Relaxed structures from a DFT study of these cases:
- interstitial H in Ti2AlC (P63/mmc)
- a neutral Al vacancy in Ti2AlC (P63/mmc)
- H trapped at a vacancy of Al in Ti2AlC (P63/mmc)
- a neutral C vacancy in Ti2AlC (P63/mmc)
- H trapped at a vacancy of C in Ti2AlC (P63/mmc)
- a neutral Ti vacancy in Ti2AlC (P63/mmc); reconstructed, with one Al atom moved from its own site to a site of Ti
- H trapped at a vacancy of Ti in Ti2AlC (P63/mmc)
- H migration by the interstitial mechanism in Ti2AlC (P63/mmc)

They can include metastable forms, forms that only their symmetry keeps from distorting, and reference structures, such as a clean host or a free molecule. Many lattices were held, and may come from another functional. Learned potentials proposed many of the starting structures, and made any amorphous part.

A supercell (32 Al, 32 C, 1 H and 63 Ti atoms), relaxed in r2SCAN:
128
Lattice="6.1131 -10.5883 0 -6.1131 -10.5883 0 0 0 -13.7095" pbc="T T T"
C 0 -21.161 -13.698
C 0 -15.88 -13.708
C -4.575 -13.239 -13.694
C 4.575 -13.239 -13.694
C 0 -10.588 -13.706
Ti -0.001 -19.397 -12.551
Ti -1.528 -16.76 -12.559
Ti 1.527 -16.76 -12.559
Ti -3.051 -14.124 -12.563
Ti 0 -14.117 -12.559
Ti 3.05 -14.124 -12.563
Ti -4.6 -11.476 -12.561
Ti -1.529 -11.469 -12.558
Ti 1.528 -11.469 -12.558
Ti 4.599 -11.476 -12.561
Ti -3.056 -8.822 -12.559
Ti -0.001 -8.821 -12.555
Ti 3.055 -8.822 -12.559
Ti -1.527 -6.168 -12.568
Ti 1.526 -6.168 -12.568
Ti 0 -3.515 -12.55
Al -0.001 -17.639 -10.282
Al -1.529 -14.997 -10.282
Al 1.528 -14.997 -10.282
Al -3.061 -12.356 -10.284
Al -0.001 -12.353 -10.285
Al 3.06 -12.356 -10.284
Al -4.588 -9.711 -10.283
Al -1.529 -9.705 -10.284
Al 1.528 -9.705 -10.284
Al 4.587 -9.711 -10.283
Al -3.052 -7.053 -10.285
Al -0.001 -7.051 -10.285
Al 3.051 -7.053 -10.286
Al -1.526 -4.406 -10.277
Al 1.525 -4.406 -10.277
Al 0 -1.767 -10.276
Ti 0 -19.417 -8.011
Ti -1.532 -16.764 -8.01
Ti 1.531 -16.764 -8.01
Ti -3.059 -14.113 -8.002
Ti 0 -14.116 -8.011
Ti 3.058 -14.113 -8.002
Ti -4.581 -11.476 -8.002
Ti -1.532 -11.473 -8.004
Ti 1.531 -11.473 -8.004
Ti 4.58 -11.477 -8.002
Ti -3.056 -8.827 -8.009
Ti 0 -8.822 -8.005
Ti 3.055 -8.827 -8.009
Ti -1.523 -6.178 -8
Ti 1.522 -6.178 -8
Ti -0.001 -3.531 -7.981
C -0.001 -15.885 -6.864
C -1.528 -13.236 -6.855
C 1.527 -13.236 -6.855
C -3.057 -10.588 -6.855
C 0 -10.588 -6.857
C 3.056 -10.588 -6.855
C -4.587 -7.943 -6.863
C -1.529 -7.944 -6.855
C 1.528 -7.944 -6.855
C 4.585 -7.943 -6.863
C -3.057 -5.295 -6.852
C 3.055 -5.295 -6.852
C -0.001 -0.001 -6.855
C -0.001 -5.292 -6.823
C -1.526 -2.651 -6.827
C 1.525 -2.651 -6.827
Ti 0 -17.65 -5.712
Ti -1.518 -15.002 -5.709
Ti 1.517 -15.002 -5.709
Ti -3.056 -12.354 -5.692
Ti 0 -12.351 -5.707
Ti 3.055 -12.354 -5.692
Ti -4.582 -9.7 -5.701
Ti -1.528 -9.709 -5.703
Ti 1.527 -9.709 -5.703
Ti 4.581 -9.7 -5.701
Ti -3.062 -7.069 -5.707
Ti -0.001 -7.063 -5.694
Ti 3.061 -7.069 -5.707
Ti -1.565 -4.433 -5.703
Ti 1.564 -4.433 -5.703
Ti 0 -1.723 -5.717
Al -0.001 -19.39 -3.428
Al -1.516 -16.774 -3.432
Al 1.514 -16.774 -3.432
Al -3.016 -14.136 -3.431
Al 0 -14.118 -3.428
Al 3.016 -14.136 -3.43
Al -1.51 -11.463 -3.425
Al 1.509 -11.463 -3.425
Al -4.534 -11.423 -3.436
Al 4.533 -11.424 -3.436
Al -3.047 -8.817 -3.426
Al -0.001 -8.834 -3.423
Al 3.046 -8.817 -3.426
Al -1.55 -6.205 -3.432
Al 1.549 -6.205 -3.432
H -0.001 -3.507 -2.053
Ti -1.524 -15.001 -1.151
Ti 1.523 -15.001 -1.151
Ti -3.067 -12.347 -1.153
Ti 3.067 -12.347 -1.153
Ti -4.593 -9.709 -1.151
Ti 4.592 -9.709 -1.151
Ti -3.058 -7.056 -1.153
Ti 0 -7.065 -1.153
Ti 3.057 -7.056 -1.153
Ti -1.494 -4.381 -1.169
Ti 1.494 -4.381 -1.169
Ti -0.001 -17.64 -1.147
Ti 0 -12.35 -1.149
Ti -1.527 -9.703 -1.146
Ti 1.526 -9.703 -1.146
Al 0 -1.78 -1.124
C -1.535 -13.232 -0.003
C 1.534 -13.232 -0.003
C -3.069 -10.591 0.001
C 3.068 -10.591 0.001
C -4.585 -7.942 -0.001
C -1.531 -7.937 0.001
C 1.53 -7.937 0.001
C 4.584 -7.942 -0.001
C -3.05 -5.288 -0.011
C 0 -5.282 -0.006
C 3.049 -5.288 -0.011

A supercell (32 Al, 32 C, 1 H and 63 Ti atoms), relaxed in r2SCAN:
128
Lattice="6.1131 -10.5883 0 -6.1131 -10.5883 0 0 0 -13.7095" pbc="T T T"
C 0 -21.138 -13.686
C -1.528 -18.528 -13.699
C 1.527 -18.528 -13.699
C 0 -15.879 -13.697
C 0 -10.588 -13.705
Ti -1.531 -16.756 -12.552
Ti 1.53 -16.756 -12.552
Ti -3.049 -14.112 -12.56
Ti 0 -14.113 -12.555
Ti 3.048 -14.112 -12.56
Ti -4.593 -11.48 -12.564
Ti -1.533 -11.47 -12.56
Ti 1.532 -11.47 -12.559
Ti 4.592 -11.48 -12.564
Ti -3.053 -8.823 -12.554
Ti 0 -8.818 -12.557
Ti 3.052 -8.823 -12.554
Ti -1.52 -6.176 -12.567
Ti 1.52 -6.176 -12.567
Ti 0 -3.514 -12.597
Ti 0 -19.39 -12.54
Al 0 -17.637 -10.276
Al -1.532 -14.996 -10.281
Al 1.531 -14.996 -10.281
Al -3.065 -12.355 -10.284
Al 0 -12.352 -10.284
Al 3.064 -12.355 -10.284
Al -4.587 -9.713 -10.281
Al -1.529 -9.706 -10.282
Al 1.528 -9.706 -10.282
Al 4.586 -9.713 -10.281
Al -3.051 -7.055 -10.283
Al -0.001 -7.051 -10.283
Al 3.05 -7.054 -10.283
Al -1.524 -4.406 -10.293
Al 1.523 -4.406 -10.293
Al 0 -1.771 -10.291
Ti 0 -19.418 -8.006
Ti -1.531 -16.768 -8.006
Ti 1.53 -16.768 -8.006
Ti -3.061 -14.123 -8.002
Ti 0 -14.12 -8.009
Ti 3.06 -14.123 -8.002
Ti -4.589 -11.475 -7.999
Ti -1.531 -11.473 -8.005
Ti 1.53 -11.473 -8.005
Ti 4.588 -11.475 -8
Ti -3.058 -8.828 -8.004
Ti -0.001 -8.825 -8.005
Ti 3.057 -8.828 -8.004
Ti -1.528 -6.173 -7.999
Ti 1.527 -6.173 -7.999
Ti 0 -3.534 -8.02
C 0 -15.886 -6.86
C -1.529 -13.239 -6.857
C 1.529 -13.239 -6.857
C -3.059 -10.591 -6.852
C 0 -10.591 -6.856
C 3.058 -10.591 -6.853
C -4.585 -7.946 -6.855
C -1.53 -7.943 -6.855
C 1.529 -7.943 -6.855
C 4.584 -7.946 -6.855
C -1.53 -2.65 -6.855
C 1.529 -2.65 -6.855
C -3.053 -5.295 -6.848
C 0 -5.298 -6.849
C 3.052 -5.295 -6.848
C 0 -0.006 -6.848
Ti 0 -17.652 -5.707
Ti -1.525 -15.005 -5.708
Ti 1.524 -15.005 -5.708
Ti -3.051 -12.355 -5.698
Ti 0 -12.355 -5.707
Ti 3.05 -12.355 -5.698
Ti -4.589 -9.709 -5.694
Ti -1.529 -9.71 -5.702
Ti 1.528 -9.71 -5.702
Ti 4.588 -9.709 -5.694
Ti -3.058 -7.061 -5.704
Ti 0 -7.069 -5.698
Ti 3.057 -7.061 -5.704
Ti -1.505 -4.399 -5.686
Ti 1.504 -4.399 -5.686
Ti 0 -1.795 -5.706
H 0 -3.525 -4.788
Al -0.001 -19.389 -3.418
Al -1.513 -16.774 -3.423
Al 1.512 -16.774 -3.423
Al -2.997 -14.138 -3.43
Al -0.001 -14.122 -3.429
Al 2.997 -14.138 -3.43
Al -1.506 -11.463 -3.426
Al 1.505 -11.463 -3.426
Al -4.528 -11.432 -3.426
Al 4.527 -11.431 -3.426
Al -3.045 -8.815 -3.423
Al 0 -8.837 -3.424
Al 3.044 -8.815 -3.423
Al -1.553 -6.212 -3.427
Al 1.553 -6.213 -3.427
Ti -3.071 -12.35 -1.163
Ti 3.07 -12.35 -1.163
Ti 0 -7.06 -1.162
Ti -1.568 -4.432 -1.155
Ti 1.568 -4.432 -1.155
Ti 0 -17.636 -1.139
Ti -1.515 -14.999 -1.146
Ti 1.514 -14.999 -1.146
Ti 0 -12.348 -1.149
Ti -4.587 -9.695 -1.146
Ti -1.526 -9.704 -1.144
Ti 1.525 -9.704 -1.144
Ti 4.586 -9.695 -1.146
Ti -3.063 -7.065 -1.147
Ti 3.063 -7.065 -1.147
Al 0 -1.664 -1.102
C -3.059 -15.876 -0.005
C 3.058 -15.876 -0.005
C -1.534 -13.23 -0.004
C 1.533 -13.23 -0.004
C -3.067 -10.591 -0.001
C 3.067 -10.591 -0.001
C -1.53 -7.94 0
C 1.53 -7.94 0
C 0 -5.276 -0.041
C -1.525 -2.656 -0.031
C 1.525 -2.656 -0.031
